Relaxed structures from a DFT study of a free-standing (101) film of 2 cation layers cut from tetragonal (P42/nmc) HfO2; indexed on a 3.6 × 3.6 × 5.2 Å cell, bare

They can include metastable forms, forms that only their symmetry keeps from distorting, and reference structures, such as a clean host or a free molecule. Many lattices were held, and may come from another functional. Learned potentials proposed many of the starting structures, and made any amorphous part.

A film (8 Hf and 16 O atoms), relaxed in r2SCAN+rVV10:
24
Lattice="7.1306 0 0 3.5653 6.2695 0 0 0 18.5" pbc="T T F"
O 3.565 0.297 7.022
O 7.131 0.297 7.021
O 5.349 3.627 7.121
O 8.914 3.627 7.121
Hf 3.566 4.59 7.791
Hf 7.132 4.59 7.791
Hf 1.784 1.373 7.893
Hf 5.349 1.374 7.893
O 3.566 2.367 8.505
O 7.132 2.366 8.505
O 5.348 5.707 8.653
O 8.913 5.707 8.653
O 3.566 4.452 9.847
O 7.132 4.452 9.847
O 1.784 1.523 9.995
O 5.349 1.523 9.995
Hf 3.567 2.517 10.607
Hf 7.132 2.516 10.607
Hf 5.349 5.57 10.709
Hf 8.914 5.57 10.709
O 3.567 0.262 11.379
O 7.132 0.263 11.379
O 5.349 3.593 11.478
O 8.914 3.593 11.479
